Relaxed structures from a DFT study of one Ar atom in amorphous SiBCN with 8% H (modelled as Si28B24N54C8H10)

They can include metastable forms, forms that only their symmetry keeps from distorting, and reference structures, such as a clean host or a free molecule. Many lattices were held, and may come from another functional. Learned potentials proposed many of the starting structures, and made any amorphous part.

A cell of the film with one added Ar (1 Ar, 24 B, 8 C, 10 H, 54 N and 28 Si atoms), relaxed in r2SCAN+rVV10:
125
Lattice="10.9012 0.1096 -0.1954 0.1128 10.5023 0.195 -0.1975 0.1943 11.1791" pbc="T T T"
N 1.05 0.576 0.004
B 2.424 1.236 0.051
Si 7.828 2.059 0.11
N 7.615 3.762 0.106
N 5.041 3.924 0.122
B 7.398 7.067 0.092
H 8.492 4.266 0.234
N 0.298 7.453 0.247
Si 3.375 3.787 0.492
N 10.824 3.092 0.7
B 9.883 7.256 0.652
B 1.656 7.612 0.798
Si 9.98 1.525 0.935
Si 3.52 9.651 0.9
N 2.732 2.303 1.003
Si 6.365 4.509 1.108
N 7.076 6.059 1.067
B 6.139 8.658 1.182
N 5.21 9.759 1.162
B 1.114 10.515 1.575
N 3.174 4.898 1.708
N 10.632 0.196 1.817
N 8.488 1.845 1.752
B 1.902 5.517 1.915
N 9.576 6.847 2.035
N 1.984 6.986 2.037
B 0.364 3.445 2.187
N 0.711 4.864 2.285
N 6.931 8.273 2.35
C 2.517 10.381 2.324
Si 7.875 6.8 2.389
Si 2.376 1.88 2.596
C 5.71 4.315 2.966
Si 10.727 6.046 3.149
H 6.927 8.958 3.102
B 8.401 1.962 3.166
Si 3.886 4.483 3.163
Si 10.674 0.816 3.422
C 0.618 2.361 3.367
N 3.455 2.765 3.582
Si 2.341 7.095 3.697
N 7.725 5.85 3.774
N 9.021 0.907 4.034
N 7.779 3.024 4.005
B 6.359 5.342 4.003
Si 2.861 9.983 4.066
Si 6.051 2.736 4.209
N 3.099 5.622 4.242
N 0.698 7.176 4.211
N 3.289 8.371 4.284
Si 8.529 4.467 4.462
C 10.307 4.72 4.522
N 1.205 10.395 4.647
N 6.415 0.954 4.739
N 3.843 0.362 4.938
B 7.952 0.498 4.989
B 3.421 2.998 5.029
H 4.007 8.132 4.963
Si 0.562 3.116 5.123
H 9.393 7.035 5.061
B 5.271 0.233 5.386
N 5.951 5.548 5.359
N 4.823 3.334 5.454
B 0.699 9.634 5.605
N 2.198 3.536 5.686
B 0.528 7.276 5.689
H 3.289 0.253 5.806
Si 2.593 5.242 5.898
N 9.993 6.868 5.883
B 4.964 4.688 5.973
B 9.911 5.343 5.994
N 8.285 4.907 6.229
N 1.62 6.572 6.386
Si 7.068 6.194 6.548
N 7.658 7.811 6.476
C 8.539 10.276 6.532
N 0.026 2.029 6.553
C 0.24 8.809 6.594
Si 9.392 8.309 6.841
N 5.544 9.93 6.814
N 4.013 5.312 6.869
Si 9.594 1.09 7.021
B 8.879 3.865 7.168
Si 7.135 9.313 7.248
H 7.502 2.249 7.33
C 10.31 4.447 7.26
N 8.491 2.491 7.389
H 2.473 0.757 7.787
B 0.067 2.949 7.761
B 1.58 6.616 7.789
N 2.703 10.245 7.926
N 6.239 5.936 8.063
Si 1.089 9.459 8.125
Si 4.365 9.653 8.111
Si 4.551 6.309 8.175
Ar 4.203 2.601 8.368
N 1.596 5.276 8.35
N 4.163 7.997 8.411
B 0.157 5.015 8.54
N 10.733 10.73 8.49
N 9.551 7.87 8.575
H 6.812 6.224 8.855
C 1.393 7.75 8.856
N 7.306 8.835 8.943
N 0.167 2.661 9.233
B 2.429 5.132 9.483
B 8.475 8.147 9.456
N 5.276 10.095 9.514
N 3.608 5.981 9.606
Si 10.588 1.225 9.687
N 10.553 5.468 9.681
Si 3.017 7.649 9.729
Si -0.074 7.122 9.78
B 6.231 9.049 9.839
H 5.052 4.318 10.325
N 2.004 4.276 10.512
N 9.069 1.454 10.576
Si 0.298 3.885 10.551
Si 4.962 0.497 10.728
N 3.27 0.691 10.69
N 6.086 1.72 10.923
N 8.549 7.597 10.856
N 6.175 8.245 11.041
H 5.519 2.598 11.065
N 2.641 8.446 11.265

A cell of the film with one added Ar (1 Ar, 24 B, 8 C, 10 H, 54 N and 28 Si atoms), relaxed in r2SCAN+rVV10:
125
Lattice="10.9012 0.1096 -0.1954 0.1128 10.5023 0.195 -0.1975 0.1943 11.1791" pbc="T T T"
N 1.054 0.577 0.019
B 7.38 7.037 0.044
B 2.424 1.244 0.053
Si 7.824 2.026 0.125
N 7.607 3.723 0.1
N 5.032 3.888 0.098
H 8.478 4.234 0.233
N 0.29 7.443 0.249
Si 3.373 3.781 0.485
B 9.869 7.208 0.63
N 10.828 3.101 0.708
B 1.648 7.614 0.797
Si 3.501 9.658 0.883
Si 9.98 1.543 0.959
N 2.734 2.305 1.012
N 7.065 6.013 0.999
Si 6.35 4.477 1.084
B 6.069 8.582 1.12
N 5.19 9.722 1.115
B 1.119 10.535 1.597
N 3.184 4.904 1.695
N 8.485 1.846 1.777
N 10.649 0.239 1.856
B 1.916 5.527 1.907
N 9.549 6.742 1.981
N 1.998 6.995 2.033
B 0.391 3.451 2.188
N 0.735 4.867 2.285
Si 7.835 6.732 2.34
N 6.791 8.15 2.304
C 2.526 10.389 2.328
Si 2.399 1.885 2.608
C 5.697 4.332 2.96
Si 10.717 6.015 3.14
H 6.707 8.807 3.074
B 8.415 2.026 3.192
Si 3.886 4.495 3.158
C 0.663 2.39 3.376
Si 10.707 0.884 3.456
N 3.481 2.771 3.595
Si 2.339 7.09 3.697
N 7.713 5.854 3.772
Ar 9.099 8.879 3.771
N 7.739 3.067 4.001
B 6.348 5.349 4.007
N 9.083 1.071 4.112
Si 2.869 9.986 4.069
Si 6.027 2.754 4.204
N 3.112 5.626 4.247
N 0.694 7.142 4.204
N 3.274 8.37 4.295
Si 8.515 4.479 4.481
C 10.299 4.706 4.523
N 6.427 0.984 4.737
N 1.222 10.416 4.665
N 3.862 0.364 4.923
B 7.968 0.601 5.024
B 3.431 3.006 5.046
H 3.98 8.13 4.986
Si 0.574 3.127 5.138
H 9.406 7.002 5.1
B 5.29 0.242 5.374
N 5.954 5.545 5.373
N 4.83 3.326 5.482
B 0.71 9.649 5.615
N 2.207 3.546 5.697
B 0.537 7.259 5.683
H 3.309 0.268 5.793
Si 2.612 5.246 5.907
N 10.019 6.845 5.911
B 4.977 4.677 6.001
B 9.927 5.33 6.005
N 8.293 4.921 6.243
N 1.647 6.586 6.383
N 7.683 7.824 6.483
C 8.534 10.338 6.539
N 0.046 2.034 6.573
Si 7.076 6.207 6.556
C 0.234 8.82 6.593
N 5.559 9.926 6.793
N 4.022 5.292 6.899
Si 9.413 8.287 6.86
Si 9.603 1.107 7.037
B 8.887 3.877 7.184
Si 7.16 9.342 7.237
H 7.513 2.263 7.348
C 10.323 4.443 7.27
N 8.5 2.51 7.412
H 2.494 0.773 7.783
B 0.079 2.948 7.78
B 1.591 6.631 7.787
N 2.711 10.258 7.908
N 6.249 5.958 8.072
Si 1.093 9.473 8.123
Si 4.368 9.651 8.082
Si 4.558 6.31 8.188
N 1.602 5.293 8.351
N 4.157 7.997 8.394
B 0.167 5.023 8.542
N 10.739 10.734 8.502
N 9.562 7.875 8.585
H 6.822 6.249 8.863
C 1.395 7.762 8.852
N 7.324 8.862 8.932
N 0.159 2.658 9.25
B 2.435 5.138 9.483
B 8.479 8.159 9.454
N 5.272 10.097 9.482
N 3.611 5.992 9.618
Si 10.589 1.22 9.707
N 10.561 5.472 9.684
Si 3.017 7.659 9.724
Si -0.063 7.125 9.78
B 6.225 9.043 9.803
H 5.049 4.263 10.299
N 2.009 4.266 10.499
N 9.074 1.437 10.604
Si 0.299 3.886 10.555
Si 4.953 0.482 10.701
N 3.267 0.71 10.67
N 8.535 7.594 10.843
N 6.086 1.691 10.919
N 6.142 8.199 10.975
H 5.517 2.566 11.06
N 2.621 8.457 11.254

A cell of the film with one added Ar (1 Ar, 24 B, 8 C, 10 H, 54 N and 28 Si atoms), relaxed in r2SCAN+rVV10:
125
Lattice="10.9012 0.1096 -0.1954 0.1128 10.5023 0.195 -0.1975 0.1943 11.1791" pbc="T T T"
N 1.035 0.593 0.017
B 2.408 1.264 0.05
N 5.037 3.968 0.127
B 7.353 7.076 0.093
Si 7.795 1.997 0.248
N 0.269 7.474 0.253
Si 3.369 3.796 0.5
N 7.616 3.667 0.57
N 10.794 3.078 0.711
B 9.85 7.264 0.652
H 8.499 4.114 0.81
B 1.63 7.633 0.808
Si 9.994 1.464 0.948
Si 3.525 9.689 0.883
N 2.726 2.316 1.015
N 7.01 6.082 1.072
N 5.218 9.824 1.134
Si 6.298 4.527 1.222
B 6.131 8.707 1.17
B 1.137 10.508 1.586
N 3.139 4.895 1.726
N 10.667 0.154 1.843
N 8.499 1.646 1.81
B 1.867 5.519 1.913
N 9.538 6.849 2.034
N 1.96 6.987 2.034
B 0.34 3.44 2.191
N 0.674 4.867 2.275
N 6.914 8.312 2.342
C 2.541 10.398 2.321
Si 7.834 6.82 2.386
Si 2.37 1.884 2.608
C 5.642 4.336 3.016
Si 10.698 6.054 3.143
H 6.934 9.006 3.085
B 8.41 1.911 3.204
Si 3.832 4.486 3.193
Si 10.694 0.804 3.439
C 0.61 2.36 3.37
N 3.441 2.761 3.611
Si 2.318 7.095 3.698
N 7.676 5.86 3.77
N 7.762 3.022 3.954
B 6.311 5.351 4.019
N 9.06 0.915 4.104
Si 2.882 9.978 4.057
Si 6.037 2.734 4.224
N 0.675 7.186 4.205
N 3.051 5.62 4.264
N 3.289 8.36 4.269
Si 8.5 4.472 4.441
C 10.283 4.725 4.509
N 1.239 10.397 4.656
N 6.43 0.952 4.752
N 3.862 0.351 4.922
H 4.008 8.112 4.944
B 7.967 0.49 5.021
B 3.407 2.991 5.061
Si 0.546 3.117 5.126
H 9.383 7.053 5.06
B 5.281 0.228 5.384
N 5.909 5.548 5.371
N 4.811 3.31 5.5
B 0.721 9.639 5.61
N 2.178 3.531 5.701
B 0.512 7.284 5.683
H 3.3 0.26 5.787
Si 2.558 5.234 5.924
N 9.984 6.879 5.88
B 4.938 4.674 6.002
B 9.901 5.353 5.977
N 8.261 4.921 6.204
N 1.602 6.588 6.391
N 7.663 7.836 6.437
Si 7.039 6.236 6.505
N 0.035 2.032 6.559
C 0.231 8.829 6.596
C 8.545 10.258 6.552
Si 9.383 8.328 6.835
N 5.538 9.93 6.812
N 3.977 5.281 6.9
Si 9.597 1.087 6.998
B 8.875 3.869 7.12
C 10.311 4.458 7.244
Si 7.125 9.314 7.24
H 7.507 2.239 7.285
N 8.499 2.471 7.26
H 2.455 0.809 7.773
B 0.054 2.957 7.759
B 1.559 6.639 7.794
N 2.69 10.295 7.917
N 6.17 6.174 7.997
Si 4.485 6.368 8.143
Si 1.08 9.488 8.127
Si 4.345 9.692 8.104
N 1.588 5.295 8.346
N 4.103 8.046 8.417
B 0.15 5.028 8.537
N 10.721 10.744 8.495
N 9.529 7.873 8.576
H 6.658 6.776 8.66
C 1.37 7.776 8.86
N 7.277 8.822 8.934
N 0.128 2.675 9.242
Ar 7.907 4.495 9.248
B 2.42 5.144 9.48
B 8.452 8.144 9.458
N 5.271 10.136 9.495
N 3.586 6.014 9.603
Si 10.556 1.236 9.694
N 10.585 5.489 9.691
Si 2.984 7.68 9.74
Si -0.089 7.141 9.784
B 6.21 9.077 9.833
H 4.955 4.607 10.393
N 2.01 4.266 10.5
N 9.041 1.442 10.603
Si 0.29 3.889 10.559
Si 4.947 0.558 10.694
N 3.252 0.733 10.66
N 6.074 1.788 10.858
N 8.514 7.596 10.858
H 5.536 2.697 10.958
N 6.149 8.277 11.036
N 2.62 8.479 11.277

A cell of the film with one added Ar (1 Ar, 24 B, 8 C, 10 H, 54 N and 28 Si atoms), relaxed in r2SCAN+rVV10:
125
Lattice="10.9012 0.1096 -0.1954 0.1128 10.5023 0.195 -0.1975 0.1943 11.1791" pbc="T T T"
B 2.444 1.227 0.016
Si 7.845 2.082 0.048
N 7.645 3.79 0.11
N 5.05 3.95 0.111
B 7.419 7.079 0.063
N 0.326 7.444 0.214
H 8.522 4.289 0.258
Si 3.386 3.769 0.484
B 9.913 7.229 0.614
N 10.837 3.061 0.669
B 1.676 7.606 0.796
Si 9.981 1.499 0.895
Si 3.592 9.666 0.861
N 2.755 2.276 0.988
Si 6.382 4.523 1.101
N 7.079 6.091 1.06
B 6.303 8.794 1.107
N 5.301 9.845 1.097
B 1.138 10.493 1.538
N 8.48 1.815 1.698
N 3.145 4.864 1.706
N 10.651 0.178 1.775
B 1.881 5.499 1.905
N 9.614 6.797 1.987
N 1.934 6.971 2.05
B 0.368 3.412 2.161
N 7.233 8.45 2.196
N 0.702 4.827 2.268
Si 7.931 6.84 2.347
C 2.548 10.352 2.298
Ar 4.764 7.201 2.413
Si 2.384 1.854 2.58
H 7.332 9.155 2.921
C 5.694 4.297 2.958
B 8.392 1.952 3.115
Si 10.719 6.004 3.127
Si 3.857 4.45 3.165
C 0.617 2.337 3.34
Si 10.661 0.802 3.381
N 3.45 2.739 3.58
N 7.712 5.873 3.738
Si 2.273 7.067 3.73
N 9.007 0.893 3.982
N 7.776 3.019 3.952
B 6.353 5.333 3.985
Si 2.831 9.964 4.062
Si 6.049 2.72 4.183
N 3.055 5.588 4.247
N 0.639 7.146 4.208
Si 8.517 4.465 4.424
N 3.122 8.356 4.437
C 10.298 4.691 4.5
N 1.174 10.383 4.614
N 6.415 0.94 4.7
N 3.841 0.34 4.905
B 7.949 0.487 4.948
B 3.42 2.958 5.033
H 3.924 8.127 5.018
Si 0.556 3.086 5.1
H 9.388 7.008 5.051
B 5.273 0.212 5.342
N 5.945 5.522 5.345
N 4.826 3.294 5.456
B 0.689 9.603 5.566
N 2.192 3.49 5.687
B 0.506 7.242 5.687
H 3.306 0.201 5.782
Si 2.579 5.196 5.908
N 9.98 6.835 5.877
B 4.965 4.651 5.969
B 9.903 5.315 5.974
N 8.278 4.883 6.198
N 1.599 6.53 6.376
N 7.662 7.791 6.444
N 0.017 2.007 6.525
Si 7.068 6.175 6.526
C 8.542 10.264 6.489
C 0.247 8.777 6.566
Si 9.397 8.284 6.817
N 5.55 9.899 6.762
N 4.011 5.266 6.872
Si 9.591 1.071 6.993
B 8.877 3.844 7.142
C 10.309 4.428 7.241
Si 7.144 9.297 7.201
H 7.499 2.231 7.315
N 8.489 2.47 7.364
B 0.067 2.929 7.733
H 2.499 0.75 7.762
B 1.588 6.597 7.776
N 2.719 10.235 7.89
N 6.246 5.925 8.044
Si 1.101 9.444 8.09
Si 4.378 9.636 8.068
Si 4.557 6.289 8.158
N 1.607 5.257 8.337
N 4.181 7.982 8.394
B 0.166 4.994 8.519
N 9.57 7.848 8.546
N 10.741 10.709 8.457
H 6.818 6.231 8.831
C 1.415 7.741 8.835
N 7.333 8.831 8.898
N 0.183 2.643 9.201
B 8.495 8.132 9.421
B 2.445 5.109 9.466
N 5.302 10.107 9.45
N 3.615 5.971 9.591
Si 10.608 1.208 9.652
N 10.572 5.45 9.664
Si 3.035 7.642 9.715
Si -0.053 7.108 9.753
B 6.261 9.066 9.787
H 5.024 4.405 10.32
N 9.082 1.447 10.529
Si 0.315 3.862 10.526
N 2.029 4.238 10.484
Si 4.993 0.55 10.638
N 3.296 0.703 10.63
N 6.111 1.79 10.76
N 8.573 7.577 10.819
H 5.55 2.666 10.926
N 6.219 8.285 11.003
N 0.879 0.75 11.147
N 2.682 8.437 11.268

A cell of the film (24 B, 8 C, 10 H, 54 N and 28 Si atoms), relaxed in r2SCAN+rVV10:
124
Lattice="10.9012 0.1096 -0.1954 0.1128 10.5023 0.195 -0.1975 0.1943 11.1791" pbc="T T T"
N 1.055 0.581 -0.003
B 2.426 1.247 0.045
Si 7.828 2.067 0.098
N 7.619 3.77 0.116
N 5.04 3.926 0.12
B 7.393 7.071 0.095
H 8.495 4.273 0.253
N 0.298 7.455 0.253
Si 3.377 3.785 0.493
N 10.822 3.091 0.699
B 9.88 7.256 0.656
B 1.659 7.616 0.803
Si 9.975 1.524 0.932
Si 3.526 9.668 0.884
N 2.734 2.304 1.008
Si 6.363 4.511 1.113
N 7.064 6.067 1.073
N 5.218 9.784 1.143
B 6.14 8.675 1.174
B 1.117 10.519 1.567
N 8.48 1.837 1.745
N 3.172 4.891 1.714
N 10.635 0.198 1.81
B 1.9 5.515 1.915
N 9.568 6.847 2.04
N 1.991 6.983 2.036
B 0.363 3.444 2.186
N 0.707 4.865 2.284
N 6.926 8.286 2.347
C 2.521 10.385 2.314
Si 7.864 6.806 2.395
Si 2.376 1.88 2.601
C 5.703 4.308 2.975
H 6.928 8.976 3.095
B 8.398 1.958 3.161
Si 3.881 4.475 3.17
Si 10.724 6.045 3.15
Si 10.676 0.813 3.417
C 0.616 2.361 3.367
N 3.453 2.76 3.595
Si 2.346 7.086 3.699
N 7.712 5.852 3.781
N 9.022 0.901 4.027
N 7.779 3.02 4.004
B 6.349 5.332 4.016
Si 2.865 9.977 4.055
Si 6.051 2.724 4.218
N 0.703 7.17 4.211
N 3.103 5.615 4.254
N 3.293 8.365 4.277
Si 8.524 4.466 4.462
C 10.304 4.719 4.521
N 1.207 10.387 4.637
N 6.419 0.942 4.732
N 3.847 0.351 4.927
B 7.955 0.489 4.982
B 3.42 2.985 5.045
H 4.012 8.133 4.957
Si 0.56 3.114 5.123
H 9.399 7.037 5.063
B 5.274 0.221 5.377
N 5.946 5.523 5.377
N 4.824 3.301 5.481
B 0.704 9.63 5.598
N 2.194 3.528 5.694
B 0.535 7.272 5.689
H 3.293 0.247 5.796
Si 2.597 5.231 5.912
N 9.999 6.867 5.885
B 4.966 4.654 6.001
B 9.911 5.342 5.995
N 8.287 4.905 6.231
N 1.631 6.572 6.389
N 0.021 2.028 6.55
N 7.661 7.803 6.477
C 8.542 10.27 6.528
Si 7.067 6.187 6.555
C 0.246 8.81 6.593
Si 9.397 8.307 6.842
N 5.547 9.917 6.803
N 4.012 5.273 6.899
Si 9.593 1.089 7.019
B 8.881 3.862 7.169
Si 7.138 9.307 7.243
H 7.501 2.25 7.337
C 10.313 4.447 7.261
N 8.491 2.489 7.389
H 2.497 0.768 7.806
B 0.067 2.949 7.759
B 1.584 6.622 7.792
N 2.712 10.254 7.923
N 6.242 5.938 8.073
Si 1.094 9.467 8.122
Si 4.368 9.647 8.099
Si 4.552 6.299 8.185
N 1.595 5.284 8.355
N 4.164 7.992 8.406
B 0.156 5.018 8.542
N 10.734 10.732 8.487
N 9.554 7.87 8.578
H 6.813 6.246 8.86
C 1.395 7.758 8.858
N 7.308 8.834 8.941
N 0.166 2.663 9.23
B 2.43 5.132 9.485
B 8.476 8.146 9.457
N 5.277 10.098 9.499
N 3.606 5.985 9.616
Si 10.59 1.228 9.683
N 10.555 5.47 9.685
Si 3.019 7.654 9.73
Si -0.071 7.126 9.784
B 6.232 9.053 9.833
H 5.046 4.328 10.323
N 2.009 4.266 10.507
N 9.07 1.458 10.57
Si 0.299 3.884 10.55
Si 4.964 0.516 10.7
N 3.274 0.716 10.665
N 6.09 1.741 10.87
N 8.546 7.596 10.859
H 5.522 2.615 11.03
N 6.173 8.253 11.038
N 2.643 8.457 11.265

A cell of the film with one added Ar (1 Ar, 24 B, 8 C, 10 H, 54 N and 28 Si atoms), relaxed in r2SCAN+rVV10:
125
Lattice="10.9703 0.2068 0.0665 0.2069 11.0566 -0.1775 0.0675 -0.1808 11.4606" pbc="T T T"
Si 3.739 2.14 0.034
B 9.993 6.78 -0.015
H 2.236 0.408 0.099
B 4.809 7.308 0.113
Si 7.475 7.028 0.254
H 7.7 10.563 0.484
N 8.968 4.258 0.581
N 1.979 6.039 0.642
N 6.883 2.052 0.848
Si 3.364 5 0.846
N 4.84 5.973 0.888
B 10.239 4.782 1.126
N 10.474 6.227 1.266
Si 7.925 3.242 1.391
N 0.111 3.496 1.54
B 6.083 5.565 1.649
B 0.889 6.043 1.628
N 4.138 2.095 1.71
B 1.419 3.307 2.038
C 7.252 6.518 1.978
Si 5.746 2.316 2.095
N 6.366 4.061 2.171
N 2.781 4.2 2.282
N 8.906 2.523 2.631
H 1.524 1.235 2.741
N 1.871 2.179 2.681
B 10.108 3.367 2.707
B 3.265 2.719 2.83
H 4.33 9.833 2.805
N 1.198 5.809 3.064
H 6.665 4.313 3.156
B 2.596 5.384 3.236
N 4.498 10.674 3.359
C 6.223 1.429 3.645
B 5.947 10.994 3.582
N 10.214 4.31 3.746
Si 7.245 6.713 3.83
Si 8.072 1.716 3.947
B 0.516 4.867 3.954
N 5.548 7.361 4.042
N 3.751 2.973 4.248
N 3.539 5.646 4.319
N 6.649 10.017 4.39
N 8.643 0.18 4.494
N 7.333 5.075 4.502
B 4.725 6.357 4.736
B 3.989 10.584 4.731
Si 8.898 4.394 4.823
Si 4.946 2.022 4.95
H 9.532 0.29 4.984
Si 5.529 8.784 4.987
B 7.925 10.382 5.038
N 1.303 4.327 5.09
N 8.291 2.817 5.257
Si 3.015 4.187 5.275
N 8.179 7.318 5.304
N 3.8 9.273 5.308
H 8.426 8.298 5.413
N 4.031 0.708 5.745
Ar 0.554 8.607 5.668
N 9.853 5.372 5.927
Si 6.463 4.745 6.002
N 5.308 6.018 6.071
C 5.835 2.994 6.206
B 7.298 2.443 6.3
Si 0.207 4.246 6.402
N 8.252 9.944 6.385
H 9.112 10.356 6.742
Si 8.799 6.4 6.766
C 5.753 8.582 6.797
N 10.427 2.996 7.006
N 3.322 4.086 7.005
B 3.669 0.693 7.126
B 5.646 7.05 7.07
Si 3.935 9.076 7.053
C 7.69 4.931 7.43
N 7.87 1.928 7.496
Si 4.686 3.152 7.648
Si 7.038 9.606 7.596
H 0.607 0.975 7.742
Si 8.854 3.337 7.733
N 3.3 10.623 7.702
C 0.954 4.698 8.04
N 4.053 1.63 8.145
B 2.514 4.756 8.066
N 9.644 7.12 8.152
N 3.434 7.904 8.222
N 6.325 0.119 8.321
N 5.55 6.533 8.444
Si 0.161 2.923 8.534
B 7.233 1.243 8.565
B 4.132 6.634 8.633
N 0.906 1.326 8.659
Si 6.577 5.234 8.938
Si 10.989 6.292 8.967
N 7.555 8.861 9.079
Si 4.843 0.367 9.18
C 5.431 3.782 9.228
Si 2.026 0.214 9.346
N 9.55 3.414 9.302
C 3.265 5.464 9.306
Si 9.093 8.247 9.447
N 10.399 9.41 9.452
B 0.782 8.77 9.604
H 10.183 10.397 9.561
N 1.011 7.314 9.706
Si 3.484 8.832 9.731
N 1.923 9.664 9.752
N 4.866 9.855 9.787
N 7.304 1.796 9.902
B 6.048 2.517 9.901
B 4.101 4.277 9.907
Si 8.997 4.576 10.422
N 7.518 5.488 10.356
N 10.346 5.627 10.389
Si 6.402 9.26 10.393
Si 2.317 6.535 10.537
N 5.195 1.459 10.566
N 2.576 0.92 10.859
N 3.627 7.641 10.955
B 6.727 0.989 11.135
N 3.563 3.617 11.094
N 9.048 7.617 11.145
N 7.053 10.586 11.25
N 6.132 7.799 11.283

A cell of the film with one added Ar (1 Ar, 24 B, 8 C, 10 H, 54 N and 28 Si atoms), relaxed in r2SCAN+rVV10:
125
Lattice="10.9703 0.2068 0.0665 0.2069 11.0566 -0.1775 0.0675 -0.1808 11.4606" pbc="T T T"
Si 3.738 2.142 0.04
B 9.992 6.784 -0.011
H 2.232 0.413 0.108
B 4.809 7.312 0.12
Si 7.474 7.031 0.26
H 7.699 10.567 0.49
N 8.967 4.261 0.586
N 1.979 6.04 0.649
N 6.881 2.055 0.852
Si 3.364 5.002 0.853
N 4.84 5.976 0.895
B 10.239 4.785 1.131
N 10.474 6.23 1.269
Si 7.925 3.244 1.395
N 0.11 3.498 1.545
B 0.888 6.045 1.634
N 4.136 2.096 1.715
B 6.083 5.568 1.655
Ar 1.053 9.445 1.813
B 1.418 3.308 2.042
C 7.253 6.521 1.984
Si 5.745 2.32 2.1
N 6.366 4.063 2.176
N 2.779 4.201 2.288
N 8.905 2.524 2.634
H 1.526 1.233 2.735
N 1.869 2.179 2.684
B 10.107 3.368 2.711
B 3.263 2.719 2.836
H 4.316 9.844 2.804
N 1.196 5.81 3.07
H 6.665 4.316 3.161
B 2.594 5.385 3.242
N 4.491 10.677 3.367
C 6.22 1.431 3.649
B 5.941 10.997 3.586
N 10.212 4.311 3.75
Si 7.243 6.716 3.835
Si 8.07 1.717 3.95
B 0.514 4.867 3.959
N 5.544 7.363 4.047
N 3.748 2.973 4.255
N 3.538 5.646 4.325
N 6.641 10.019 4.395
N 8.637 0.179 4.493
N 7.331 5.078 4.508
B 4.723 6.359 4.742
B 3.981 10.586 4.738
Si 8.897 4.395 4.828
H 9.529 0.287 4.979
Si 4.944 2.023 4.955
Si 5.519 8.787 4.991
B 7.92 10.384 5.04
N 1.301 4.326 5.095
N 8.289 2.818 5.26
Si 3.013 4.187 5.28
N 8.178 7.322 5.309
N 3.786 9.274 5.314
H 8.429 8.301 5.415
N 4.03 0.709 5.752
N 9.852 5.373 5.932
Si 6.462 4.748 6.008
N 5.306 6.02 6.077
C 5.834 2.996 6.211
B 7.297 2.445 6.304
Si 0.205 4.248 6.407
N 8.249 9.947 6.387
H 9.105 10.368 6.744
Si 8.801 6.405 6.769
C 5.747 8.586 6.801
N 10.426 2.998 7.012
N 3.321 4.088 7.011
B 3.668 0.697 7.133
B 5.643 7.054 7.075
Si 3.928 9.078 7.059
C 7.689 4.936 7.436
N 7.869 1.931 7.5
Si 7.035 9.609 7.599
H 0.608 0.981 7.749
Si 4.685 3.155 7.654
Si 8.852 3.34 7.739
N 3.299 10.627 7.71
C 0.953 4.701 8.046
B 2.512 4.759 8.072
N 4.051 1.634 8.151
N 9.65 7.129 8.151
N 3.431 7.908 8.229
N 6.323 0.122 8.325
N 5.548 6.537 8.449
Si 0.159 2.928 8.541
B 7.232 1.246 8.57
B 4.13 6.637 8.64
N 0.905 1.331 8.668
Si 6.575 5.238 8.944
Si 10.989 6.297 8.972
N 7.555 8.864 9.082
Si 4.841 0.37 9.185
C 5.43 3.786 9.234
N 9.548 3.417 9.308
C 3.263 5.467 9.313
Si 2.024 0.218 9.354
Si 9.093 8.253 9.451
N 10.4 9.415 9.463
B 0.782 8.775 9.613
H 10.185 10.403 9.572
N 1.009 7.318 9.717
Si 3.483 8.836 9.739
N 1.923 9.667 9.757
N 4.865 9.857 9.793
N 7.302 1.799 9.906
B 6.046 2.52 9.907
B 4.1 4.281 9.914
Si 8.995 4.579 10.427
N 7.517 5.492 10.361
N 10.343 5.631 10.391
Si 6.402 9.263 10.398
Si 2.316 6.539 10.545
N 5.194 1.462 10.571
N 2.574 0.923 10.867
N 3.626 7.645 10.964
B 6.726 0.992 11.139
N 3.564 3.62 11.101
N 9.047 7.62 11.15
N 6.132 7.802 11.289
N 7.055 10.589 11.253
